Relaxed structures from a DFT study of interstitial H in amorphous Ga-Zn oxide (Ga:Zn = 1:5)

They can include metastable forms and reference structures, such as a clean host or a free molecule. Learned potentials proposed many of the starting structures, and made any amorphous part.

A periodic cell (Ga12HO78Zn60, charge -1), relaxed in r2SCAN:
151
Lattice="12.244 0 0 0 12.244 0 0 0 12.244" pbc="T T T"
O 2.694 9.764 0.017
Ga 0.979 3.562 0.219
O 7.619 10.272 0.188
O 4.998 12.044 0.242
Ga 3.809 8.301 0.314
O 10.275 9.939 0.283
Zn 7.637 2.328 0.359
Zn 5.729 10.243 0.382
O 0.907 5.34 0.631
O 0.066 0.341 0.714
Ga 8.796 8.98 0.78
O 9.474 2.352 0.974
Zn 2.775 5.787 1.092
Zn 5.875 4.365 1.153
Zn 11.502 6.24 1.317
O 9.741 5.487 1.535
Zn 11.219 11.223 1.541
O 5.18 8.816 1.654
O 3.138 1.397 1.76
O 0.528 2.799 1.802
O 4.098 4.656 1.784
O 2.686 7.642 1.848
O 0.296 9.805 1.793
Ga 1.242 1.088 1.904
O 6.31 2.449 1.947
Zn 2.216 9.869 1.886
Zn 5.216 0.74 1.952
O 9.445 11.926 2.078
O 6.521 5.954 2.454
Ga 9.477 1.489 2.566
O 8.305 8.991 2.618
Zn 6.612 7.88 2.691
Zn 3.499 3.034 2.825
Zn 8.44 5.585 2.901
O 6.005 11.483 2.927
Zn 7.928 11.004 2.974
O 12.149 6.832 3.056
Zn 12.002 8.834 3.297
Zn 4.916 9.861 3.31
O 1.028 0.318 3.534
Zn 4.933 5.404 3.471
Zn 1.909 7.099 3.521
O 3.12 10.489 3.461
Zn 0.084 3.508 3.578
O 10.793 2.091 3.697
O 8.115 1.547 3.827
Ga 6.734 2.831 3.913
O 2 3.699 3.931
O 5.01 3.537 4.118
O 7.93 4.24 4.342
Zn 2.704 0.06 4.384
Zn 10.824 6.421 4.426
O 8.865 6.731 4.47
O 5.996 8.615 4.483
Zn 9.051 8.672 4.507
O 4.363 0.953 4.628
O 3.469 6.205 4.554
Zn 11.88 0.823 4.727
Zn 9.629 3.332 4.818
O 11.16 4.522 4.778
O 1.204 8.448 4.756
O 10.882 9.127 4.777
Zn 5.942 12.019 4.855
O 7.837 11.251 4.959
Zn 2.48 9.783 5.185
Ga 2.636 4.706 5.282
Zn 8.875 0.578 5.463
Zn 4.818 7.479 5.605
Zn 7.668 5.7 5.713
O 6.482 2.274 5.932
O 10.655 12.197 5.949
Ga 4.631 2.162 6.003
Zn 6.931 9.709 5.958
O 2.13 11.481 6.15
O 0.382 1.846 6.243
Ga 12.229 8.502 6.158
O 3.654 8.795 6.289
O 11.281 6.887 6.385
O 9.293 2.347 6.469
O 3.619 3.639 6.503
O 8.691 9.067 6.54
O 5.536 10.96 6.504
O 1.335 4.909 6.612
Zn 11.599 4.905 6.647
O 5.885 6.149 6.585
Zn 10.03 10.563 6.769
Zn 0.436 11.913 7.046
Zn 1.66 2.911 7.093
O 11.899 10.018 7.21
Zn 9.682 7.499 7.335
Zn 3.681 11.275 7.32
Zn 11.024 1.947 7.429
Ga 7.661 2.444 7.364
O 4.391 1.001 7.539
O 8.479 6.019 7.489
Zn 4.576 5.079 7.6
O 1.209 8.025 7.819
Zn 6.1 12.15 7.922
Ga 3.114 8.464 7.998
O 7.759 0.769 8.077
O 10.911 3.896 8.147
Zn 1.514 6.128 8.115
Zn 6.839 6.842 8.296
O 3.415 6.627 8.36
H 4.983 8.412 8.359
O 11.982 0.619 8.646
O 7.484 3.604 8.735
Zn 9.096 4.672 8.766
O 9.646 11.041 8.771
O 2.058 2.615 8.891
Zn 12.154 9.012 8.926
O 3.144 10.131 8.874
O 10.371 8.149 9.098
Zn 8.796 9.453 9.084
Zn 3.705 1.602 9.235
O 7.238 8.539 9.242
O 4.402 4.347 9.372
Zn 5.343 9.523 9.489
Zn 8.731 0.397 9.647
O 5.838 11.363 9.66
O 1.03 5.331 9.814
Zn 11.585 4.31 9.943
Zn 11.268 11.465 9.858
Zn 0.906 1.447 9.968
Zn 2.611 4.081 10.037
O 6.267 6.107 10.043
Zn 4.351 6.301 10.104
Zn 6.161 3.942 10.175
O 0.358 10.159 10.42
O 9.883 5.218 10.5
O 2.494 0.46 10.583
Zn 2.329 10.759 10.602
O 5.019 1.972 10.651
Zn 10.183 7.17 10.74
O 10.149 0.323 10.996
Ga 5.881 0.376 10.973
Zn 6.892 7.682 11.022
O 12.116 2.825 11.125
Zn 1.173 6.591 11.283
O 5.226 8.717 11.311
O 7.612 0.83 11.366
O 3.152 6.778 11.557
O 2.648 3.315 11.809
O 11.778 7.412 11.873
Zn 3.449 1.509 11.987
O 7.128 4.132 11.967
O 8.562 7.451 11.984
Zn 12.121 9.309 12.119
Zn 10.966 1.625 12.187
Zn 8.783 5.196 12.152
Zn 8.896 11.697 12.24

A periodic cell (Ga12HO78Zn60, charge -1), relaxed in HSE06:
151
Lattice="12.244 0 0 0 12.244 0 0 0 12.244" pbc="T T T"
O 2.702 9.759 0.016
Zn 8.886 11.704 0.013
Ga 0.969 3.562 0.216
O 7.622 10.263 0.172
Ga 3.807 8.298 0.315
O 10.274 9.94 0.303
O 5.01 12.031 0.253
Zn 7.631 2.332 0.35
Zn 5.734 10.229 0.372
O 0.908 5.335 0.626
O 0.06 0.358 0.731
Ga 8.793 8.985 0.781
O 9.464 2.345 0.975
Zn 2.784 5.78 1.07
Zn 5.886 4.357 1.17
Zn 11.504 6.234 1.315
O 9.738 5.484 1.534
Zn 11.221 11.229 1.542
O 5.174 8.816 1.652
O 3.132 1.399 1.756
O 0.531 2.811 1.802
O 4.099 4.651 1.779
O 2.697 7.628 1.847
O 0.295 9.81 1.796
Ga 1.24 1.104 1.911
Zn 2.214 9.869 1.879
Zn 5.22 0.734 1.951
O 6.317 2.447 1.951
O 9.438 11.933 2.08
O 6.52 5.956 2.461
Ga 9.47 1.491 2.566
O 8.299 8.991 2.613
Zn 6.601 7.883 2.694
Zn 3.498 3.036 2.825
Zn 8.438 5.585 2.905
O 6.007 11.488 2.944
Zn 7.927 11.004 2.984
O 12.155 6.82 3.055
Zn 12.016 8.812 3.289
Zn 4.917 9.869 3.301
O 1.033 0.337 3.535
Zn 4.924 5.396 3.465
Zn 1.917 7.095 3.519
O 3.116 10.483 3.461
Zn 0.084 3.52 3.575
O 10.785 2.092 3.69
O 8.116 1.556 3.829
Ga 6.736 2.836 3.92
O 2.002 3.702 3.937
O 5.017 3.536 4.114
Zn 2.703 0.051 4.387
O 7.929 4.239 4.351
Zn 10.83 6.423 4.434
O 8.869 6.728 4.468
O 5.991 8.619 4.484
Zn 9.053 8.666 4.504
O 4.358 0.958 4.636
O 3.47 6.199 4.561
Zn 11.885 0.847 4.726
Zn 9.625 3.326 4.819
O 11.155 4.52 4.777
O 1.206 8.438 4.76
O 10.887 9.092 4.762
Zn 5.954 12.038 4.863
O 7.85 11.255 4.963
Zn 2.471 9.78 5.179
Ga 2.647 4.698 5.285
Zn 8.895 0.58 5.452
Zn 4.81 7.489 5.611
Zn 7.665 5.709 5.715
O 6.478 2.267 5.938
O 10.671 12.184 5.937
Ga 4.632 2.15 6.014
Zn 6.93 9.719 5.951
Ga 12.221 8.496 6.147
O 2.121 11.474 6.149
O 0.385 1.853 6.25
O 3.653 8.813 6.296
O 11.29 6.881 6.392
O 9.293 2.337 6.472
O 3.63 3.636 6.5
O 8.692 9.067 6.532
O 5.546 10.973 6.504
O 1.348 4.903 6.613
Zn 11.614 4.897 6.635
O 5.881 6.159 6.584
Zn 10.025 10.564 6.776
Zn 0.419 11.905 7.04
Zn 1.67 2.912 7.098
O 11.889 10.002 7.201
Zn 9.686 7.499 7.327
Zn 3.684 11.256 7.303
Zn 11.031 1.951 7.431
Ga 7.662 2.435 7.363
O 4.381 0.994 7.54
O 8.476 6.031 7.489
Zn 4.576 5.082 7.603
O 1.207 8.027 7.818
Zn 6.091 12.156 7.934
Ga 3.101 8.466 7.993
O 7.747 0.776 8.092
O 10.914 3.899 8.141
Zn 1.521 6.132 8.112
Zn 6.837 6.869 8.289
H 4.997 8.397 8.348
O 3.414 6.637 8.352
O 11.983 0.618 8.648
O 7.494 3.605 8.722
Zn 9.101 4.678 8.753
O 9.637 11.046 8.771
O 2.068 2.612 8.892
Zn 12.15 9.011 8.917
O 3.145 10.12 8.873
O 10.37 8.142 9.099
Zn 8.817 9.442 9.095
Zn 3.694 1.567 9.243
O 7.242 8.558 9.245
O 4.41 4.375 9.386
Zn 5.345 9.522 9.496
Zn 8.713 0.389 9.66
O 5.816 11.37 9.667
O 1.033 5.328 9.807
Zn 11.587 4.311 9.936
Zn 11.255 11.474 9.856
Zn 0.908 1.456 9.965
Zn 2.623 4.073 10.039
O 6.277 6.121 10.035
Zn 4.36 6.333 10.092
Zn 6.184 3.993 10.159
O 0.342 10.155 10.416
O 9.886 5.218 10.494
O 2.478 0.452 10.589
Zn 2.316 10.752 10.599
O 4.994 1.954 10.661
Zn 10.189 7.165 10.745
O 10.138 0.319 11.005
Ga 5.869 0.375 10.982
Zn 6.906 7.691 11.014
O 12.109 2.828 11.126
Zn 1.175 6.576 11.282
O 5.224 8.701 11.314
O 7.598 0.825 11.37
O 3.156 6.78 11.555
O 2.631 3.314 11.81
O 11.785 7.411 11.87
Zn 3.438 1.512 11.985
O 7.127 4.137 11.966
O 8.571 7.46 11.986
Zn 8.792 5.189 12.147
Zn 12.107 9.307 12.121
Zn 10.959 1.625 12.185

A periodic cell (Ga12HO78Zn60, charge -1), relaxed in r2SCAN:
151
Lattice="12.244 0 0 0 12.244 0 0 0 12.244" pbc="T T T"
Zn 8.929 11.888 0.047
Ga 0.981 3.623 0.186
O 10.255 10.085 0.248
O 4.908 12.106 0.225
O 0.935 5.431 0.532
Ga 4.169 8.146 0.48
Zn 5.762 10.377 0.456
Zn 7.368 2.346 0.55
O 7.632 10.584 0.595
O 0.053 0.45 0.683
Zn 5.674 5.087 0.788
Ga 8.781 9.134 0.791
O 9.396 2.52 0.885
Zn 2.784 5.744 1.026
Zn 11.46 6.221 1.325
O 9.712 5.437 1.526
Zn 11.304 11.267 1.516
O 5.307 8.912 1.742
O 0.328 9.761 1.683
O 3.095 1.407 1.767
O 0.557 2.909 1.797
O 2.757 7.657 1.824
Ga 1.207 1.169 1.912
O 4.08 4.65 1.882
Zn 2.229 9.659 1.93
Zn 5.048 0.688 2.049
O 6.216 2.277 2.096
O 9.561 12.068 2.06
O 6.481 6.068 2.438
Ga 9.57 1.627 2.493
O 8.398 9.036 2.65
Zn 3.531 3.035 2.835
Zn 6.735 7.952 2.794
Zn 7.934 11.095 2.841
Zn 8.385 5.611 2.853
O 12.182 6.803 3.039
O 5.984 11.513 2.987
Zn 12.04 8.812 3.229
Zn 4.957 9.906 3.421
O 3.118 10.443 3.447
O 0.981 0.288 3.492
Zn 4.982 5.351 3.499
Zn 1.932 7.036 3.504
O 10.884 2.173 3.649
Zn 0.121 3.595 3.592
O 8.263 1.653 3.801
Ga 6.743 2.798 3.866
O 2.025 3.684 3.993
O 5.014 3.512 4.235
O 7.884 4.267 4.306
Zn 2.643 0.016 4.365
Zn 10.805 6.437 4.4
O 8.851 6.783 4.427
O 6.017 8.638 4.549
Zn 9.103 8.745 4.513
O 4.288 0.918 4.609
O 3.488 6.225 4.572
Zn 11.892 0.88 4.72
O 1.242 8.417 4.749
O 10.945 9.154 4.713
Zn 9.618 3.367 4.767
O 11.158 4.559 4.795
O 7.911 11.261 4.877
Zn 6.03 12.133 4.884
Zn 2.53 9.725 5.185
Ga 2.662 4.728 5.314
Zn 8.954 0.578 5.369
Zn 4.807 7.482 5.599
Zn 7.672 5.715 5.659
O 6.503 2.059 5.831
Ga 4.624 2.208 5.894
Zn 6.991 9.76 5.937
O 10.705 12.213 5.976
Ga 12.198 8.543 6.103
O 2.121 11.408 6.17
O 0.42 1.831 6.264
O 9.317 2.361 6.411
O 11.283 6.918 6.352
O 3.737 8.85 6.396
O 3.632 3.652 6.546
O 5.871 6.13 6.544
O 5.618 11.014 6.502
O 8.735 9.106 6.571
Zn 11.625 4.948 6.655
O 1.372 4.955 6.659
Zn 10.012 10.643 6.874
Zn 0.418 11.908 7.038
Zn 1.678 2.931 7.099
O 11.858 9.99 7.25
Zn 3.766 11.3 7.191
Ga 7.676 2.41 7.27
Zn 9.693 7.477 7.306
Zn 11.028 1.957 7.413
O 8.494 5.996 7.432
O 4.393 1.026 7.495
Zn 4.642 5.058 7.611
O 1.161 8.017 7.819
Zn 6.111 0.001 7.923
O 7.823 0.77 8.037
Ga 2.956 8.507 8.002
O 10.891 3.905 8.118
Zn 1.618 6.142 8.178
Zn 6.849 6.79 8.207
O 3.552 6.811 8.491
O 11.958 0.595 8.649
O 7.382 3.61 8.594
Zn 9.04 4.624 8.733
O 2.051 2.627 8.906
Zn 12 8.915 8.949
Zn 8.588 9.378 8.936
O 3.417 10.068 8.915
O 9.552 10.967 8.854
O 6.863 8.637 8.959
O 10.19 8.091 9.136
Zn 3.694 1.601 9.191
O 4.398 4.401 9.381
Zn 5.292 9.715 9.587
Zn 8.676 0.402 9.662
O 5.988 11.485 9.688
O 1.03 5.337 9.823
Zn 11.571 4.327 9.898
Zn 11.21 11.45 9.859
Zn 0.879 1.455 9.954
O 6.407 6.091 9.956
Zn 2.613 4.093 10.051
Zn 6.167 3.865 10.164
Zn 4.452 6.268 10.155
O 0.353 10.139 10.386
O 2.49 0.445 10.546
O 9.804 5.074 10.518
Zn 2.269 10.79 10.467
O 4.992 2.024 10.607
Zn 9.928 7.051 10.788
Zn 6.847 7.704 10.908
O 10.132 0.401 10.951
Ga 5.883 0.472 11.013
O 12.124 2.864 11.104
Zn 0.968 6.731 11.197
O 7.592 0.961 11.425
O 5.333 8.888 11.361
O 2.661 3.328 11.819
O 11.497 7.351 11.92
O 8.447 7.735 11.916
H 2.108 8.865 11.864
Zn 3.427 1.515 11.983
O 7.013 4.13 12.004
Zn 11.938 9.229 12.037
Zn 10.935 1.7 12.136
O 4.317 6.392 12.082
O 2.769 9.544 12.14
Zn 8.96 4.591 12.236

A periodic cell (Ga12HO78Zn60, charge -1), relaxed in HSE06:
151
Lattice="12.244 0 0 0 12.244 0 0 0 12.244" pbc="T T T"
Zn 8.925 11.893 0.066
Ga 0.977 3.627 0.183
O 4.918 12.111 0.229
O 10.259 10.075 0.265
Zn 5.765 10.376 0.449
Zn 7.376 2.358 0.545
O 0.944 5.425 0.524
Ga 4.168 8.151 0.474
O 7.634 10.58 0.6
O 0.05 0.46 0.701
Zn 5.68 5.1 0.797
Ga 8.78 9.136 0.786
O 9.395 2.505 0.896
Zn 2.795 5.76 1.001
Zn 11.472 6.22 1.303
O 9.71 5.441 1.523
Zn 11.305 11.267 1.511
O 5.302 8.917 1.735
O 0.324 9.762 1.699
O 3.093 1.405 1.769
O 0.564 2.915 1.797
O 2.775 7.656 1.84
Ga 1.207 1.18 1.92
O 4.072 4.648 1.875
Zn 2.227 9.649 1.92
Zn 5.06 0.692 2.046
O 6.237 2.27 2.105
O 9.556 12.066 2.069
Ga 9.567 1.62 2.499
O 6.482 6.068 2.453
O 8.391 9.023 2.641
Zn 3.517 3.042 2.832
Zn 6.717 7.956 2.794
Zn 7.928 11.084 2.842
Zn 8.389 5.611 2.859
O 12.182 6.79 3.035
O 5.979 11.512 2.996
Zn 12.044 8.789 3.23
Zn 4.948 9.908 3.409
O 0.988 0.312 3.5
Zn 4.968 5.338 3.49
Zn 1.935 7.036 3.506
O 3.107 10.432 3.453
O 10.881 2.172 3.644
Zn 0.117 3.601 3.586
O 8.271 1.664 3.812
Ga 6.746 2.803 3.869
O 2.02 3.692 4
O 5.017 3.505 4.231
O 7.885 4.265 4.313
Zn 2.646 0.005 4.366
Zn 10.814 6.43 4.407
O 8.858 6.775 4.428
O 6.006 8.64 4.548
Zn 9.105 8.733 4.505
O 4.285 0.92 4.618
O 3.488 6.215 4.58
Zn 11.895 0.897 4.724
O 10.945 9.123 4.71
Zn 9.615 3.353 4.773
O 11.152 4.551 4.799
O 1.238 8.407 4.753
O 7.911 11.264 4.876
Zn 6.03 12.138 4.886
Zn 2.513 9.722 5.189
Ga 2.667 4.722 5.319
Zn 8.965 0.574 5.365
Zn 4.797 7.489 5.608
Zn 7.671 5.72 5.662
O 6.502 2.068 5.839
Ga 4.628 2.204 5.896
Zn 6.986 9.769 5.927
O 10.712 12.192 5.958
Ga 12.195 8.532 6.101
O 2.114 11.405 6.171
O 0.418 1.835 6.273
O 9.319 2.351 6.422
O 11.288 6.909 6.357
O 3.729 8.858 6.399
O 3.643 3.651 6.539
O 5.869 6.137 6.545
O 5.62 11.021 6.503
Zn 11.639 4.94 6.649
O 8.729 9.102 6.559
O 1.385 4.951 6.666
Zn 10.015 10.632 6.875
Zn 0.401 11.901 7.036
Zn 1.683 2.933 7.103
O 11.854 9.975 7.245
Zn 3.763 11.294 7.185
Ga 7.678 2.408 7.273
Zn 9.695 7.476 7.296
Zn 11.035 1.967 7.424
O 8.49 6.005 7.433
O 4.388 1.023 7.493
Zn 4.629 5.067 7.617
O 1.164 8.016 7.805
Zn 6.105 0.007 7.925
Ga 2.952 8.504 8.002
O 7.81 0.782 8.052
O 10.893 3.91 8.119
Zn 1.617 6.147 8.193
Zn 6.846 6.799 8.203
O 3.558 6.809 8.464
O 7.391 3.611 8.589
O 11.956 0.597 8.652
Zn 9.045 4.629 8.726
O 9.536 10.972 8.847
O 2.059 2.615 8.903
Zn 8.602 9.366 8.937
O 3.417 10.059 8.91
O 6.867 8.644 8.958
Zn 12.014 8.909 8.951
O 10.19 8.092 9.125
Zn 3.692 1.588 9.194
O 4.386 4.415 9.393
Zn 5.295 9.724 9.59
Zn 8.657 0.392 9.675
O 5.975 11.497 9.691
O 1.022 5.328 9.821
Zn 11.569 4.339 9.905
O 6.388 6.101 9.944
Zn 11.191 11.456 9.852
Zn 0.884 1.458 9.953
Zn 2.6 4.083 10.053
Zn 6.166 3.891 10.152
Zn 4.431 6.283 10.158
O 0.331 10.15 10.382
O 2.483 0.431 10.543
O 9.799 5.084 10.511
Zn 2.255 10.774 10.466
O 4.986 2.02 10.604
Zn 9.949 7.061 10.789
Zn 6.841 7.706 10.9
O 10.12 0.396 10.96
Ga 5.877 0.479 11.015
O 12.117 2.864 11.108
Zn 1.05 6.779 11.187
O 7.583 0.955 11.432
O 5.334 8.893 11.359
O 2.643 3.304 11.813
H 2.162 8.851 11.834
O 11.515 7.342 11.905
O 8.448 7.754 11.897
Zn 3.417 1.5 11.98
O 7.014 4.138 12.004
Zn 11.947 9.219 12.043
Zn 10.934 1.698 12.134
O 4.36 6.402 12.096
Zn 8.952 4.619 12.227
O 2.781 9.552 12.152

A periodic cell (Ga12HO78Zn60, charge -1), relaxed in r2SCAN:
151
Lattice="12.244 0 0 0 12.244 0 0 0 12.244" pbc="T T T"
O 2.773 9.785 0.013
Zn 8.927 11.74 0.029
Ga 1.014 3.557 0.23
O 4.98 12.121 0.187
Ga 3.888 8.323 0.281
O 10.262 9.931 0.268
Zn 7.669 2.374 0.37
Zn 5.733 10.307 0.365
O 7.625 10.411 0.474
O 0.96 5.336 0.647
O 0.091 0.341 0.705
Ga 8.78 8.991 0.821
O 9.489 2.325 0.99
Zn 5.854 4.372 1.143
Zn 2.813 5.83 1.133
Zn 11.501 6.194 1.302
O 9.746 5.432 1.507
Zn 11.246 11.214 1.535
O 5.215 8.82 1.601
O 0.322 9.791 1.747
O 3.127 1.367 1.776
O 0.543 2.801 1.815
O 4.08 4.626 1.812
Zn 5.199 0.767 1.945
Ga 1.233 1.078 1.933
O 6.319 2.466 1.939
O 2.706 7.677 1.866
Zn 2.241 9.806 1.885
O 9.51 11.913 2.122
O 6.507 5.93 2.461
Ga 9.501 1.47 2.586
Zn 6.62 7.86 2.689
O 8.309 8.956 2.657
Zn 3.48 3.001 2.85
Zn 8.449 5.579 2.869
Zn 7.905 10.982 2.91
O 5.973 11.494 2.878
O 12.149 6.806 3.042
Zn 12.019 8.806 3.235
Zn 4.93 9.855 3.28
Zn 4.944 5.352 3.494
Zn 1.875 7.082 3.506
O 3.122 10.454 3.477
O 1 0.295 3.556
Zn 0.086 3.51 3.587
O 10.807 2.095 3.717
O 8.114 1.507 3.816
Ga 6.761 2.81 3.897
O 1.998 3.647 3.985
O 5.018 3.493 4.145
O 7.954 4.214 4.306
Zn 2.682 0.02 4.397
Zn 10.8 6.43 4.42
O 8.849 6.726 4.438
O 3.424 6.177 4.517
O 5.953 8.603 4.463
Zn 9.025 8.693 4.534
O 4.317 0.965 4.596
O 10.891 9.09 4.691
Zn 11.852 0.806 4.756
Zn 9.656 3.349 4.822
O 11.188 4.538 4.798
O 1.221 8.423 4.791
Zn 5.938 12.039 4.79
O 7.8 11.222 4.927
Zn 2.531 9.728 5.199
Ga 2.611 4.702 5.308
Zn 8.862 0.531 5.453
Zn 4.778 7.396 5.465
Zn 7.672 5.68 5.66
Ga 4.635 2.21 5.933
O 6.496 2.245 5.92
O 10.632 12.168 5.994
Ga 12.133 8.528 6.09
Zn 6.901 9.71 6.056
O 2.107 11.412 6.178
O 0.39 1.808 6.281
O 5.824 6.031 6.434
O 11.221 6.91 6.384
O 3.726 8.751 6.358
O 5.48 11.053 6.429
O 9.313 2.352 6.451
O 3.621 3.664 6.527
O 8.72 9.08 6.507
O 1.338 4.925 6.658
Zn 11.589 4.962 6.677
Zn 9.957 10.584 6.924
Zn 0.388 11.903 7.043
Zn 1.66 2.903 7.108
O 11.868 10.001 7.211
Ga 7.689 2.451 7.344
H 5.184 8.772 7.286
Zn 3.695 11.347 7.276
Zn 9.636 7.551 7.383
O 4.371 1.051 7.496
Zn 11.02 1.978 7.45
O 8.429 6.054 7.453
Zn 4.603 5.082 7.622
O 1.127 7.969 7.845
Zn 6.119 12.226 7.827
O 5.99 8.739 7.854
O 7.812 0.765 8.043
Ga 2.905 8.469 7.964
Zn 6.753 6.892 8.097
O 10.895 3.929 8.162
Zn 1.594 6.091 8.183
O 3.505 6.767 8.424
O 11.963 0.612 8.669
O 7.458 3.616 8.708
Zn 9.042 4.742 8.783
O 2.08 2.644 8.911
Zn 12.074 8.994 8.928
O 3.316 10.035 8.882
O 9.588 10.938 8.874
O 10.356 8.119 9.132
Zn 3.682 1.547 9.209
O 4.463 4.497 9.442
Zn 8.7 9.376 9.467
Zn 5.263 9.688 9.506
Zn 8.727 0.354 9.647
O 5.808 11.506 9.589
O 1.082 5.312 9.862
O 6.401 6.404 9.919
Zn 11.255 11.45 9.876
Zn 0.899 1.474 9.961
Zn 11.576 4.343 9.959
Zn 2.691 4.075 10.081
Zn 6.135 3.762 10.166
Zn 4.508 6.415 10.155
O 0.387 10.143 10.4
O 2.502 0.429 10.523
O 9.861 5.232 10.505
O 5.025 2.031 10.58
Zn 2.329 10.741 10.617
Zn 7.15 8.016 10.698
Zn 10.158 7.179 10.794
Ga 5.907 0.458 10.942
O 10.159 0.328 11.01
O 12.13 2.845 11.134
O 5.301 8.806 11.227
Zn 1.225 6.592 11.311
O 7.631 0.88 11.351
O 3.231 6.792 11.585
O 2.67 3.241 11.817
O 7.08 4.151 11.925
O 11.802 7.387 11.874
Zn 3.43 1.429 11.989
Zn 8.697 5.289 12.137
O 8.539 7.441 12.072
Zn 12.093 9.29 12.094
Zn 10.987 1.637 12.19

A periodic cell (Ga12HO78Zn60, charge -1), relaxed in HSE06:
151
Lattice="12.244 0 0 0 12.244 0 0 0 12.244" pbc="T T T"
O 2.775 9.787 0.014
Zn 8.921 11.745 0.044
Ga 1.01 3.554 0.227
O 4.987 12.126 0.191
Ga 3.88 8.327 0.276
O 10.257 9.934 0.286
Zn 7.671 2.38 0.365
Zn 5.731 10.302 0.356
O 7.621 10.408 0.47
O 0.96 5.33 0.639
O 0.088 0.355 0.722
Ga 8.773 8.996 0.818
O 9.486 2.315 0.992
Zn 2.819 5.827 1.113
Zn 5.867 4.368 1.16
Zn 11.5 6.19 1.299
O 9.744 5.426 1.509
Zn 11.247 11.22 1.538
O 5.203 8.822 1.595
O 3.124 1.372 1.775
O 0.551 2.81 1.815
O 4.081 4.627 1.806
O 0.316 9.792 1.751
Zn 5.205 0.765 1.946
Ga 1.232 1.091 1.939
O 6.326 2.467 1.946
O 2.708 7.668 1.866
Zn 2.234 9.796 1.881
O 9.504 11.918 2.126
O 6.506 5.931 2.468
Ga 9.498 1.471 2.587
O 8.301 8.953 2.65
Zn 6.606 7.865 2.687
Zn 3.477 3.009 2.848
Zn 8.447 5.579 2.875
Zn 7.903 10.977 2.915
O 5.972 11.495 2.89
O 12.154 6.793 3.042
Zn 12.026 8.783 3.228
Zn 4.924 9.859 3.272
Zn 4.936 5.343 3.488
Zn 1.884 7.081 3.51
O 3.114 10.445 3.479
O 1.006 0.313 3.557
Zn 0.085 3.518 3.585
O 10.804 2.097 3.71
O 8.119 1.52 3.82
Ga 6.764 2.817 3.902
O 1.998 3.659 3.987
O 5.023 3.49 4.141
O 7.953 4.215 4.315
Zn 2.684 0.01 4.397
Zn 10.808 6.426 4.428
O 8.857 6.721 4.436
O 3.43 6.173 4.526
O 5.944 8.603 4.46
Zn 9.027 8.684 4.527
O 4.316 0.965 4.604
O 10.893 9.07 4.678
Zn 11.857 0.826 4.755
Zn 9.652 3.339 4.823
O 11.182 4.532 4.801
O 1.219 8.416 4.793
Zn 5.949 12.049 4.796
O 7.808 11.226 4.928
Zn 2.521 9.726 5.2
Ga 2.622 4.697 5.309
Zn 8.877 0.531 5.445
Zn 4.777 7.404 5.481
Zn 7.674 5.689 5.664
Ga 4.638 2.199 5.939
O 6.495 2.243 5.926
O 10.645 12.157 5.981
Ga 12.124 8.527 6.076
Zn 6.899 9.715 6.051
O 2.104 11.408 6.178
O 0.395 1.81 6.287
O 5.827 6.038 6.44
O 11.233 6.91 6.388
O 3.724 8.763 6.364
O 5.489 11.063 6.432
O 9.314 2.343 6.456
O 3.63 3.657 6.519
O 8.72 9.077 6.496
O 1.353 4.921 6.659
Zn 11.604 4.958 6.669
Zn 9.958 10.579 6.924
Zn 0.376 11.897 7.039
Zn 1.671 2.904 7.11
O 11.866 9.988 7.201
Ga 7.691 2.444 7.343
H 5.18 8.786 7.289
Zn 3.698 11.34 7.265
Zn 9.643 7.552 7.38
O 4.366 1.047 7.499
Zn 11.028 1.981 7.451
O 8.433 6.06 7.454
Zn 4.605 5.078 7.621
Zn 6.112 12.234 7.838
O 1.139 7.975 7.856
O 5.983 8.746 7.85
Ga 2.909 8.473 7.966
O 7.804 0.773 8.055
Zn 6.759 6.904 8.102
O 10.9 3.93 8.157
Zn 1.603 6.1 8.179
O 3.508 6.772 8.415
O 11.967 0.611 8.671
O 7.464 3.613 8.699
Zn 9.045 4.742 8.776
O 2.088 2.638 8.909
Zn 12.072 8.99 8.919
O 3.318 10.032 8.883
O 9.584 10.944 8.869
O 10.356 8.121 9.13
Zn 3.685 1.539 9.216
O 4.458 4.501 9.442
Zn 8.689 9.381 9.457
Zn 5.269 9.697 9.507
O 5.803 11.516 9.6
Zn 8.716 0.347 9.656
O 1.084 5.312 9.852
O 6.392 6.397 9.915
Zn 11.244 11.454 9.872
Zn 0.907 1.476 9.957
Zn 11.576 4.341 9.954
Zn 2.689 4.067 10.082
Zn 4.499 6.419 10.144
Zn 6.14 3.776 10.159
O 0.375 10.14 10.398
O 2.501 0.425 10.528
O 9.865 5.235 10.499
O 5.026 2.033 10.582
Zn 2.317 10.736 10.615
Zn 7.139 8.001 10.711
Zn 10.154 7.183 10.789
Ga 5.905 0.466 10.949
O 10.153 0.324 11.017
O 12.13 2.847 11.134
O 5.289 8.803 11.225
Zn 1.217 6.579 11.309
O 7.626 0.877 11.357
O 3.228 6.798 11.583
O 2.66 3.236 11.816
O 7.082 4.152 11.928
O 11.801 7.386 11.872
Zn 3.428 1.426 11.99
Zn 8.707 5.289 12.133
O 8.544 7.445 12.08
Zn 12.076 9.289 12.095
Zn 10.984 1.636 12.186
